Relaxed point defects in LiMn2Pt5 (Cmmm)

Each is one defect in a periodic cell, named by the atoms that it adds and removes. Nearby atoms may have rearranged, and its site needn't be the most stable one. Unless it was free, the lattice is the bulk crystal's, which may come from another functional.

One Mn vacancy (Li8Mn15Pt40, net moment 4.5 μB), relaxed in r2SCAN:
63
Lattice="7.7191 -7.6212 0 0 7.6212 -7.9334 15.4383 15.2423 -15.8669" pbc="T T T"
Pt 19.308 17.038 -21.817
Pt 19.304 11.453 -19.822
Pt 17.368 13.349 -19.832
Pt 17.368 17.136 -19.832
Li 15.437 19.049 -19.837
Mn 17.42 11.432 -17.85
Mn 21.178 11.432 -17.85
Pt 15.435 13.247 -17.851
Pt 11.576 17.04 -17.86
Mn 13.563 15.242 -17.85
Mn 17.315 15.242 -17.831
Pt 17.368 9.514 -15.868
Li 15.437 11.428 -15.864
Pt 19.304 11.41 -15.878
Pt 11.585 11.453 -15.878
Pt 9.649 13.349 -15.868
Pt 17.362 13.304 -15.853
Pt 13.523 13.354 -15.866
Li 11.582 15.242 -15.871
Pt 19.308 5.826 -13.884
Mn 13.518 7.621 -13.884
Mn 17.317 7.621 -13.884
Pt 11.587 9.517 -13.884
Pt 15.431 9.605 -13.884
Mn 9.692 11.452 -13.884
Mn 13.488 11.461 -13.884
Pt 7.712 13.258 -13.884
Li 11.448 7.621 -12.016
Pt 13.498 5.72 -11.904
Pt 7.771 7.621 -11.917
Pt 15.432 7.621 -11.899
Pt 13.498 9.523 -11.904
Pt 9.643 9.559 -11.914
Pt 3.866 11.41 -11.889
Li 7.718 11.435 -11.903
Pt 15.435 1.995 -9.916
Mn 9.701 3.811 -9.917
Mn 13.458 3.811 -9.917
Pt 7.716 5.626 -9.916
Pt 11.576 5.823 -9.927
Mn 5.844 7.621 -9.917
Mn 9.596 7.621 -9.936
Pt 3.856 9.419 -9.907
Pt 7.771 0 -7.917
Pt 9.643 1.938 -7.919
Pt 13.498 1.902 -7.93
Li 7.718 3.814 -7.93
Pt 5.779 5.72 -7.93
Pt 7.713 7.621 -7.935
Li 11.448 0 -7.818
Pt 11.587 -1.896 -5.95
Mn 5.864 0 -5.95
Pt 7.776 1.951 -5.95
Mn 1.973 3.79 -5.95
Mn 5.769 3.781 -5.95
Pt 0.057 5.67 -5.95
Pt 5.804 -1.889 -3.968
Pt 9.643 -1.938 -3.981
Li 3.863 0 -3.963
Pt 5.804 1.889 -3.968
Pt 7.716 -5.626 -1.984
Pt 3.856 -1.798 -1.973
Pt 5.804 -5.733 0.001
